Relaxed structures from a DFT study of N on O's site next to a vacancy of La in La2O3 (P-3m1)

They can include metastable forms and reference structures, such as a clean host or a free molecule. Learned potentials proposed many of the starting structures, and made any amorphous part.

A periodic cell (La47NO71, charge +2), relaxed in HSE06:
119
Lattice="0 13.5758 0 11.757 -6.7879 0 0 -6.7879 -12.2783" pbc="T T T"
O 2.075 -7.689 -11.844
O 5.754 -7.985 -11.513
O 0.16 -4.621 -11.508
O 3.757 -4.636 -11.526
O 3.912 2.367 -11.469
O 9.792 -7.922 -11.377
O 1.981 -1.18 -11.398
O 5.863 -1.136 -11.377
O 7.843 -4.509 -11.335
O 9.78 -1.08 -11.327
O 0.041 2.211 -11.306
O 7.819 2.298 -11.349
La 11.755 -9.077 -10.76
La 7.793 -9.001 -10.778
La 5.841 -5.684 -10.755
La 3.926 -2.331 -10.79
La 9.805 -5.66 -10.729
La 11.688 -2.3 -10.742
La 7.844 -2.239 -10.736
La 1.997 1.085 -10.733
La 5.86 1.137 -10.747
La 9.82 1.172 -10.736
La 3.998 4.462 -10.462
La 1.948 -5.537 -10.341
O 3.844 -6.871 -9.287
O 7.701 -6.832 -9.279
O 9.87 -3.339 -9.274
O 5.797 3.464 -9.262
O 2.007 3.57 -9.253
O 0.147 6.709 -9.3
O 9.936 -10.22 -9.216
O 5.746 -3.469 -9.237
O 1.957 -3.433 -9.229
O 0.024 -0.094 -9.195
O 7.833 0.038 -9.2
O 3.907 0.055 -9.227
La 9.852 -7.945 -7.701
La 7.797 -4.539 -7.715
La 11.725 -4.515 -7.69
La 1.94 -1.105 -7.667
La 5.843 -1.116 -7.72
La 9.77 -1.139 -7.73
La 7.872 2.229 -7.698
La 5.939 5.647 -7.653
La 3.96 -4.475 -7.597
La 3.902 2.237 -7.636
La 11.738 2.311 -7.596
La 1.949 5.62 -7.616
O 9.758 -5.657 -7.117
O 7.817 -2.278 -7.118
O 5.88 1.148 -7.074
O 7.877 4.502 -7.064
O 1.97 7.915 -7.067
O 5.885 -5.684 -7.015
O 0.03 -2.254 -6.96
O 3.889 -2.232 -7.011
O 11.721 -2.246 -7.021
O 1.928 1.148 -7.048
O 9.824 1.108 -7.047
O 3.956 4.527 -7.023
O 9.823 -7.933 -5.272
O 7.785 -4.476 -5.251
O 11.739 -4.497 -5.296
O 5.883 -1.159 -5.301
O 9.743 -1.14 -5.275
O 3.885 2.279 -5.256
O 7.885 2.266 -5.27
O 3.964 -4.505 -5.241
O 1.95 -1.115 -5.172
O 11.742 2.282 -5.225
O 5.909 5.63 -5.222
O 1.976 5.556 -5.147
La 5.893 -5.689 -4.576
La 9.777 -5.667 -4.606
La 7.811 -2.239 -4.647
La 11.68 -2.243 -4.609
La 5.887 1.127 -4.625
La 9.818 1.136 -4.568
La 3.982 4.504 -4.608
La 7.914 4.51 -4.587
La 1.962 7.92 -4.571
La 0.017 -2.247 -4.492
La 3.895 -2.241 -4.521
La 1.903 1.131 -4.541
O 11.51 -6.555 -3.129
O 11.706 -0.06 -3.12
O 4.266 0.175 -3.121
O 9.797 3.421 -3.104
O 7.798 6.84 -3.105
O 2.015 9.839 -3.129
O 9.853 -3.426 -3.021
O 7.799 -0.024 -3.035
O 5.842 3.343 -3.025
O 3.941 6.872 -3.013
O 5.679 -3.26 -2.905
O 1.954 3.007 -2.834
La 5.946 -1.036 -1.655
La 4.042 2.24 -1.658
La 11.631 -4.512 -1.642
La 9.811 -1.102 -1.552
La 5.906 5.67 -1.552
La 3.864 8.973 -1.62
La 7.805 -4.506 -1.523
La 7.889 2.303 -1.516
La 1.96 5.614 -1.538
La 9.871 5.69 -1.515
La 0.06 9.098 -1.511
O 11.744 -2.261 -0.905
O 7.848 -2.237 -0.91
O 3.344 -1.83 -0.937
O 9.825 1.155 -0.874
O 3.947 4.507 -0.94
O 7.864 4.556 -0.882
O 5.866 7.919 -0.883
O 9.731 -5.616 -0.825
O 5.959 1.166 -0.833
O 11.62 4.439 -0.775
O 1.965 7.835 -0.847
N 2.666 -0.833 -0.675

A periodic cell (La47NO71, charge +1, net moment 1 μB), relaxed in HSE06:
119
Lattice="0 13.5758 0 11.757 -6.7879 0 0 -6.7879 -12.2783" pbc="T T T"
O 2.098 5.745 -11.679
O 0.17 -4.638 -11.539
O 3.8 -4.614 -11.5
O 5.831 -7.951 -11.41
O 9.808 -7.926 -11.381
O 1.979 -1.19 -11.398
O 5.867 -1.138 -11.378
O 3.913 2.322 -11.403
O 7.823 2.289 -11.35
O 7.857 -4.502 -11.339
O 9.804 -1.086 -11.339
O 0.052 2.224 -11.313
La 0.007 -2.317 -10.767
La 3.928 -2.333 -10.775
La 0 4.517 -10.818
La 7.824 -9.015 -10.749
La 5.87 -5.666 -10.729
La 9.814 -5.657 -10.723
La 7.86 -2.235 -10.74
La 1.992 1.071 -10.715
La 5.867 1.133 -10.731
La 9.828 1.166 -10.74
La 3.983 4.485 -10.521
La 1.975 -5.619 -10.426
O 9.946 -10.226 -9.254
O 0.152 6.737 -9.286
O 3.874 -6.838 -9.231
O 7.779 -6.801 -9.246
O 1.952 -3.48 -9.232
O 5.77 -3.455 -9.227
O 9.85 -3.357 -9.234
O 0.028 -0.086 -9.199
O 3.895 0.006 -9.219
O 7.849 0.02 -9.219
O 5.832 3.433 -9.234
O 2.016 3.539 -9.206
La 9.858 -7.935 -7.698
La 7.819 -4.535 -7.701
La 11.739 -4.499 -7.696
La 9.774 -1.15 -7.739
La 1.944 -1.115 -7.663
La 5.836 -1.141 -7.714
La 7.857 2.224 -7.706
La 5.938 5.644 -7.665
La 3.95 -4.506 -7.608
La 3.906 2.243 -7.647
La 1.962 5.611 -7.612
La 0.003 9.073 -7.613
O 9.782 -5.657 -7.09
O 7.818 -2.272 -7.1
O 5.879 1.126 -7.082
O 9.822 1.107 -7.062
O 7.888 4.502 -7.076
O 5.895 -5.687 -7.016
O 0.03 -2.268 -6.967
O 3.88 -2.254 -7.01
O 11.727 -2.239 -7.014
O 1.932 1.137 -7.047
O 3.967 4.525 -7.011
O 1.974 7.892 -7.026
O 9.824 -7.938 -5.266
O 11.75 -4.489 -5.287
O 5.868 -1.174 -5.304
O 9.745 -1.145 -5.277
O 3.887 2.27 -5.261
O 7.872 2.264 -5.291
O 3.965 -4.514 -5.243
O 7.788 -4.475 -5.237
O 1.946 -1.125 -5.171
O 11.744 2.271 -5.228
O 5.917 5.625 -5.229
O 1.979 5.531 -5.138
La 5.886 -5.69 -4.567
La 9.781 -5.665 -4.61
La 7.801 -2.23 -4.624
La 11.676 -2.238 -4.607
La 5.888 1.107 -4.616
La 9.806 1.134 -4.582
La 3.995 4.495 -4.597
La 7.913 4.499 -4.597
La 1.973 7.903 -4.558
La 0.019 -2.269 -4.495
La 3.891 -2.256 -4.516
La 1.911 1.124 -4.542
O 11.495 -6.548 -3.132
O 11.71 -0.059 -3.111
O 7.81 -0.018 -3.066
O 4.268 0.164 -3.124
O 9.765 3.391 -3.135
O 7.788 6.836 -3.09
O 2.003 9.828 -3.142
O 9.839 -3.414 -3.017
O 5.838 3.322 -3.025
O 3.945 6.838 -3.034
O 5.693 -3.275 -2.919
O 1.964 2.972 -2.817
La 11.626 -4.517 -1.655
La 5.857 -1.061 -1.571
La 4.034 2.208 -1.632
La 3.84 9.061 -1.561
La 7.789 -4.501 -1.52
La 9.792 -1.109 -1.549
La 7.883 2.295 -1.523
La 1.969 5.615 -1.535
La 5.889 5.682 -1.546
La 9.85 5.696 -1.536
La 0.054 9.073 -1.525
O 11.745 -2.263 -0.916
O 7.821 -2.236 -0.895
O 9.821 1.146 -0.874
O 3.944 4.496 -0.937
O 7.855 4.556 -0.889
O 5.843 7.938 -0.875
O 9.721 -5.616 -0.831
O 3.527 -1.991 -0.782
O 5.966 1.155 -0.818
O 11.572 4.411 -0.834
O 1.975 7.838 -0.841
N 2.805 -0.878 -0.559

A periodic cell (La47NO71, charge +2), relaxed in DD-r2SCAN (22.5% exact exchange):
119
Lattice="0 13.59 0 11.7693 -6.795 0 0 -6.795 -12.2225" pbc="T T T"
O 2.087 -7.706 -11.779
O 5.756 -7.999 -11.455
O 3.752 -4.646 -11.469
O 0.164 -4.631 -11.45
O 3.916 2.371 -11.408
O 9.802 -7.935 -11.325
O 7.844 -4.521 -11.279
O 1.978 -1.179 -11.35
O 5.868 -1.141 -11.326
O 9.791 -1.09 -11.278
O 0.035 2.217 -11.258
O 7.828 2.293 -11.299
La 11.768 -9.085 -10.71
La 7.807 -9.021 -10.719
La 5.843 -5.693 -10.698
La 9.812 -5.67 -10.672
La 3.924 -2.326 -10.735
La 11.709 -2.3 -10.701
La 7.85 -2.248 -10.68
La 1.991 1.087 -10.678
La 5.869 1.132 -10.692
La 9.827 1.162 -10.68
La 4.003 4.465 -10.406
La 1.949 -5.545 -10.28
O 0.133 6.711 -9.256
O 9.923 -10.227 -9.178
O 3.859 -6.874 -9.237
O 7.719 -6.842 -9.232
O 5.759 -3.47 -9.196
O 1.957 -3.422 -9.185
O 9.869 -3.352 -9.225
O 0.022 -0.086 -9.166
O 3.912 0.036 -9.194
O 7.841 0.032 -9.17
O 5.816 3.456 -9.214
O 1.997 3.563 -9.213
La 9.854 -7.955 -7.668
La 7.81 -4.544 -7.688
La 11.739 -4.522 -7.668
La 5.85 -1.126 -7.688
La 9.784 -1.144 -7.698
La 7.874 2.235 -7.673
La 3.966 -4.483 -7.567
La 1.942 -1.115 -7.643
La 3.907 2.235 -7.607
La 11.743 2.315 -7.565
La 1.947 5.622 -7.58
La 5.941 5.654 -7.616
O 9.77 -5.666 -7.087
O 7.827 -2.281 -7.086
O 1.967 7.924 -7.052
O 5.892 -5.69 -6.985
O 11.734 -2.253 -6.989
O 3.895 -2.239 -6.981
O 1.932 1.145 -7.027
O 5.885 1.143 -7.049
O 9.83 1.108 -7.02
O 3.956 4.528 -7.001
O 7.879 4.508 -7.028
O 0.024 -2.257 -6.936
O 11.752 -4.506 -5.271
O 5.89 -1.163 -5.268
O 9.831 -7.945 -5.238
O 3.965 -4.514 -5.213
O 7.794 -4.486 -5.223
O 1.949 -1.119 -5.163
O 9.758 -1.145 -5.238
O 3.891 2.279 -5.23
O 7.889 2.267 -5.244
O 11.752 2.284 -5.197
O 5.908 5.637 -5.185
O 1.975 5.565 -5.125
La 9.787 -5.675 -4.586
La 11.698 -2.257 -4.576
La 7.82 -2.247 -4.614
La 5.894 1.125 -4.601
La 3.978 4.505 -4.572
La 7.917 4.513 -4.556
La 5.895 -5.69 -4.545
La 0.025 -2.246 -4.456
La 3.89 -2.24 -4.493
La 1.909 1.123 -4.522
La 9.823 1.136 -4.542
La 1.961 7.927 -4.549
O 11.544 -6.571 -3.12
O 11.733 -0.05 -3.093
O 4.239 0.161 -3.115
O 9.804 3.414 -3.079
O 7.816 6.839 -3.081
O 2.017 9.872 -3.125
O 9.854 -3.436 -3.011
O 7.804 -0.018 -3.021
O 5.85 3.34 -3.012
O 3.933 6.869 -3.004
O 5.698 -3.277 -2.897
O 1.953 3.051 -2.843
La 11.647 -4.523 -1.634
La 9.817 -1.106 -1.551
La 5.945 -1.045 -1.645
La 4.035 2.238 -1.65
La 5.91 5.671 -1.552
La 3.865 8.99 -1.608
La 7.813 -4.515 -1.526
La 7.891 2.298 -1.517
La 1.959 5.621 -1.548
La 9.876 5.691 -1.518
La 0.053 9.102 -1.515
O 11.752 -2.271 -0.909
O 7.851 -2.241 -0.911
O 3.351 -1.841 -0.923
O 9.83 1.15 -0.873
O 3.949 4.505 -0.943
O 7.869 4.555 -0.883
O 5.866 7.925 -0.887
O 9.747 -5.625 -0.826
O 5.951 1.16 -0.834
O 11.647 4.451 -0.79
O 1.968 7.85 -0.848
N 2.68 -0.843 -0.66

A periodic cell (La47NO71, charge +1, net moment 1 μB), relaxed in DD-r2SCAN (22.5% exact exchange):
119
Lattice="0 13.59 0 11.7693 -6.795 0 0 -6.795 -12.2225" pbc="T T T"
O 2.107 5.762 -11.625
O 0.174 -4.644 -11.478
O 5.834 -7.961 -11.356
O 3.796 -4.619 -11.441
O 9.817 -7.936 -11.327
O 7.86 -4.511 -11.283
O 1.977 -1.185 -11.35
O 5.873 -1.139 -11.326
O 9.815 -1.092 -11.29
O 0.047 2.231 -11.264
O 3.918 2.331 -11.345
O 7.833 2.288 -11.297
La 0.009 4.527 -10.775
La 7.834 -9.029 -10.691
La 5.872 -5.672 -10.672
La 9.823 -5.664 -10.667
La 0.008 -2.313 -10.716
La 3.928 -2.325 -10.722
La 7.867 -2.241 -10.684
La 1.988 1.077 -10.663
La 5.875 1.132 -10.677
La 9.837 1.16 -10.684
La 3.987 4.494 -10.469
La 1.976 -5.622 -10.364
O 9.938 -10.23 -9.205
O 3.889 -6.84 -9.186
O 7.789 -6.81 -9.202
O 1.952 -3.46 -9.186
O 5.784 -3.453 -9.185
O 9.854 -3.365 -9.19
O 0.025 -0.08 -9.168
O 3.903 -0.001 -9.187
O 7.859 0.018 -9.184
O 5.848 3.433 -9.189
O 2.005 3.541 -9.173
O 0.138 6.739 -9.243
La 9.863 -7.944 -7.664
La 7.83 -4.537 -7.674
La 11.753 -4.503 -7.673
La 9.789 -1.151 -7.706
La 5.846 -1.144 -7.684
La 7.865 2.234 -7.679
La 3.957 -4.507 -7.577
La 1.946 -1.122 -7.639
La 3.913 2.246 -7.622
La 11.765 2.295 -7.579
La 1.96 5.617 -7.578
La 5.939 5.654 -7.629
O 9.793 -5.663 -7.062
O 7.83 -2.273 -7.068
O 5.885 1.127 -7.059
O 5.901 -5.689 -6.985
O 3.888 -2.254 -6.98
O 11.741 -2.243 -6.981
O 1.937 1.139 -7.028
O 9.83 1.109 -7.032
O 3.966 4.53 -6.988
O 7.891 4.511 -7.04
O 1.973 7.906 -7.011
O 0.026 -2.267 -6.938
O 11.763 -4.496 -5.263
O 5.877 -1.173 -5.273
O 7.879 2.268 -5.264
O 9.833 -7.947 -5.23
O 3.967 -4.517 -5.215
O 7.798 -4.482 -5.21
O 1.947 -1.125 -5.16
O 9.76 -1.146 -5.238
O 3.894 2.275 -5.239
O 11.754 2.276 -5.198
O 5.916 5.635 -5.193
O 1.978 5.546 -5.116
La 9.792 -5.67 -4.588
La 7.81 -2.236 -4.592
La 11.695 -2.249 -4.573
La 5.895 1.111 -4.595
La 9.814 1.137 -4.555
La 3.99 4.499 -4.563
La 7.915 4.506 -4.566
La 5.888 -5.688 -4.537
La 0.029 -2.263 -4.454
La 3.889 -2.249 -4.487
La 1.918 1.121 -4.524
La 1.974 7.916 -4.536
O 11.531 -6.562 -3.125
O 11.735 -0.048 -3.086
O 4.244 0.16 -3.123
O 9.774 3.389 -3.107
O 7.806 6.839 -3.07
O 2.005 9.864 -3.14
O 9.842 -3.424 -3.006
O 7.812 -0.01 -3.045
O 5.847 3.324 -3.013
O 3.938 6.843 -3.023
O 5.715 -3.286 -2.912
O 1.965 3.024 -2.828
La 11.643 -4.525 -1.647
La 5.862 -1.063 -1.565
La 4.029 2.209 -1.624
La 3.843 9.079 -1.553
La 7.799 -4.507 -1.523
La 9.8 -1.11 -1.546
La 7.887 2.293 -1.523
La 1.969 5.625 -1.545
La 5.894 5.686 -1.545
La 9.856 5.698 -1.538
La 0.048 9.081 -1.529
O 11.754 -2.27 -0.919
O 7.827 -2.238 -0.896
O 9.828 1.144 -0.872
O 3.947 4.497 -0.939
O 7.861 4.558 -0.889
O 5.845 7.948 -0.878
O 9.739 -5.622 -0.832
O 3.527 -1.99 -0.786
O 5.959 1.155 -0.818
O 11.599 4.425 -0.849
O 1.979 7.855 -0.844
N 2.824 -0.867 -0.553

A periodic cell (La47NO71, charge +2), relaxed in r2SCAN:
119
Lattice="0 13.632 0 11.8057 -6.816 0 0 -6.816 -12.2535" pbc="T T T"
O 2.079 -7.723 -11.819
O 5.772 -8.025 -11.485
O 3.765 -4.66 -11.492
O 0.164 -4.644 -11.477
O 9.831 -7.959 -11.353
O 1.984 -1.184 -11.38
O 5.886 -1.144 -11.353
O 3.927 2.376 -11.436
O 7.867 -4.536 -11.307
O 9.821 -1.093 -11.308
O 0.036 2.223 -11.287
O 7.852 2.3 -11.325
La 3.936 -2.334 -10.759
La 11.804 -9.114 -10.735
La 7.828 -9.048 -10.744
La 5.86 -5.712 -10.722
La 9.841 -5.688 -10.697
La 7.874 -2.255 -10.705
La 11.746 -2.306 -10.728
La 1.998 1.089 -10.704
La 5.886 1.136 -10.717
La 9.859 1.166 -10.704
La 4.009 4.481 -10.44
La 1.955 -5.564 -10.306
O 3.869 -6.9 -9.264
O 7.74 -6.865 -9.258
O 9.901 -3.361 -9.25
O 0.133 6.73 -9.281
O 9.957 -10.258 -9.198
O 5.777 -3.48 -9.216
O 1.962 -3.43 -9.207
O 0.023 -0.089 -9.188
O 3.921 0.035 -9.218
O 7.868 0.031 -9.19
O 5.829 3.47 -9.239
O 2.004 3.575 -9.236
La 9.886 -7.98 -7.69
La 7.833 -4.558 -7.71
La 11.775 -4.535 -7.689
La 1.948 -1.118 -7.665
La 5.869 -1.129 -7.71
La 9.814 -1.147 -7.718
La 7.901 2.24 -7.694
La 3.978 -4.495 -7.587
La 3.918 2.244 -7.63
La 11.781 2.323 -7.584
La 1.953 5.639 -7.6
La 5.958 5.669 -7.637
O 9.8 -5.684 -7.107
O 7.852 -2.29 -7.103
O 5.904 1.147 -7.071
O 1.974 7.948 -7.066
O 5.908 -5.709 -7.004
O 0.024 -2.263 -6.95
O 11.77 -2.259 -7.005
O 3.907 -2.245 -6.997
O 1.937 1.15 -7.045
O 9.863 1.111 -7.037
O 3.967 4.543 -7.013
O 7.904 4.521 -7.047
O 9.862 -7.97 -5.251
O 11.788 -4.52 -5.285
O 5.909 -1.167 -5.283
O 7.915 2.273 -5.259
O 3.979 -4.527 -5.226
O 7.818 -4.501 -5.238
O 1.956 -1.122 -5.173
O 9.787 -1.148 -5.249
O 3.902 2.286 -5.246
O 11.79 2.293 -5.207
O 5.927 5.652 -5.196
O 1.981 5.582 -5.134
La 5.914 -5.709 -4.555
La 9.817 -5.693 -4.596
La 7.843 -2.255 -4.624
La 11.734 -2.264 -4.585
La 5.912 1.13 -4.613
La 9.855 1.14 -4.551
La 3.99 4.517 -4.58
La 7.942 4.525 -4.566
La 1.968 7.952 -4.557
La 0.025 -2.252 -4.464
La 3.903 -2.246 -4.501
La 1.915 1.127 -4.532
O 11.581 -6.592 -3.129
O 11.767 -0.048 -3.101
O 4.255 0.164 -3.128
O 9.833 3.424 -3.089
O 7.843 6.86 -3.088
O 2.028 9.905 -3.132
O 9.885 -3.449 -3.018
O 7.828 -0.016 -3.027
O 5.868 3.345 -3.019
O 3.947 6.891 -3.009
O 5.72 -3.289 -2.906
O 1.959 3.059 -2.851
La 5.962 -1.05 -1.652
La 4.043 2.238 -1.652
La 11.685 -4.538 -1.638
La 9.847 -1.11 -1.555
La 1.966 5.637 -1.554
La 5.926 5.688 -1.556
La 3.879 9.019 -1.613
La 7.838 -4.529 -1.531
La 7.912 2.304 -1.523
La 9.905 5.708 -1.523
La 0.052 9.129 -1.519
O 11.789 -2.278 -0.912
O 7.875 -2.248 -0.912
O 3.364 -1.846 -0.945
O 9.86 1.154 -0.874
O 3.961 4.515 -0.944
O 7.893 4.568 -0.884
O 1.975 7.873 -0.851
O 5.885 7.949 -0.887
O 9.778 -5.642 -0.828
O 5.967 1.162 -0.834
O 11.682 4.465 -0.795
N 2.708 -0.822 -0.669

A periodic cell (La47NO71, charge +1, net moment 1 μB), relaxed in r2SCAN:
119
Lattice="0 13.632 0 11.8057 -6.816 0 0 -6.816 -12.2535" pbc="T T T"
O 2.1 5.783 -11.658
O 0.175 -4.657 -11.505
O 3.808 -4.631 -11.465
O 5.851 -7.986 -11.388
O 9.847 -7.961 -11.355
O 1.983 -1.188 -11.381
O 5.891 -1.142 -11.354
O 3.929 2.338 -11.375
O 7.883 -4.526 -11.311
O 9.845 -1.095 -11.32
O 0.047 2.238 -11.293
O 7.858 2.295 -11.324
La 0.008 4.542 -10.8
La 7.857 -9.056 -10.716
La 5.889 -5.691 -10.696
La 9.852 -5.682 -10.692
La 0.009 -2.321 -10.74
La 3.94 -2.332 -10.746
La 7.891 -2.248 -10.709
La 1.995 1.08 -10.689
La 5.892 1.137 -10.701
La 9.87 1.164 -10.708
La 3.995 4.511 -10.501
La 1.983 -5.639 -10.387
O 0.136 6.759 -9.268
O 9.972 -10.262 -9.228
O 3.902 -6.865 -9.213
O 7.812 -6.833 -9.227
O 1.957 -3.466 -9.209
O 5.802 -3.463 -9.205
O 9.884 -3.373 -9.212
O 0.026 -0.082 -9.19
O 3.913 -0.002 -9.211
O 7.885 0.017 -9.205
O 5.862 3.447 -9.214
O 2.012 3.554 -9.196
La 9.894 -7.969 -7.685
La 7.854 -4.551 -7.695
La 11.788 -4.517 -7.695
La 9.818 -1.154 -7.726
La 1.952 -1.125 -7.66
La 5.864 -1.148 -7.705
La 7.89 2.239 -7.701
La 5.958 5.67 -7.65
La 3.971 -4.519 -7.597
La 3.924 2.255 -7.644
La 11.802 2.303 -7.6
La 1.967 5.634 -7.599
O 9.823 -5.681 -7.081
O 7.853 -2.28 -7.085
O 5.903 1.132 -7.079
O 7.917 4.524 -7.058
O 5.919 -5.708 -7.004
O 0.027 -2.274 -6.953
O 3.899 -2.26 -6.996
O 11.777 -2.25 -6.999
O 1.942 1.143 -7.046
O 9.862 1.112 -7.049
O 3.978 4.545 -7.002
O 1.98 7.93 -7.03
O 11.799 -4.509 -5.277
O 5.894 -1.177 -5.286
O 3.905 2.282 -5.254
O 7.904 2.273 -5.278
O 9.864 -7.972 -5.242
O 3.981 -4.531 -5.228
O 7.822 -4.497 -5.224
O 1.953 -1.128 -5.17
O 9.789 -1.15 -5.25
O 11.791 2.284 -5.211
O 5.935 5.651 -5.204
O 1.985 5.563 -5.127
La 9.822 -5.687 -4.598
La 11.732 -2.256 -4.583
La 7.833 -2.244 -4.602
La 5.912 1.115 -4.605
La 9.845 1.141 -4.564
La 4.002 4.512 -4.572
La 7.941 4.519 -4.575
La 5.907 -5.707 -4.547
La 0.029 -2.27 -4.463
La 3.9 -2.256 -4.495
La 1.924 1.125 -4.534
La 1.98 7.94 -4.546
O 2.012 9.896 -3.151
O 11.569 -6.581 -3.134
O 7.833 -0.01 -3.051
O 11.769 -0.046 -3.094
O 4.256 0.162 -3.131
O 9.803 3.398 -3.117
O 7.832 6.861 -3.076
O 9.873 -3.437 -3.012
O 5.865 3.33 -3.02
O 3.952 6.867 -3.028
O 5.735 -3.297 -2.92
O 1.972 3.033 -2.836
La 11.682 -4.54 -1.651
La 5.882 -1.067 -1.572
La 9.83 -1.114 -1.551
La 4.038 2.212 -1.626
La 1.976 5.641 -1.551
La 5.912 5.703 -1.55
La 3.858 9.104 -1.56
La 7.825 -4.521 -1.528
La 7.909 2.299 -1.529
La 9.886 5.717 -1.543
La 0.048 9.108 -1.534
O 11.791 -2.277 -0.922
O 7.852 -2.245 -0.898
O 9.858 1.148 -0.874
O 11.636 4.439 -0.854
O 3.959 4.51 -0.941
O 7.885 4.571 -0.892
O 5.865 7.971 -0.879
O 9.771 -5.64 -0.834
O 3.534 -2.003 -0.806
O 5.976 1.158 -0.819
O 1.986 7.879 -0.848
N 2.849 -0.856 -0.556
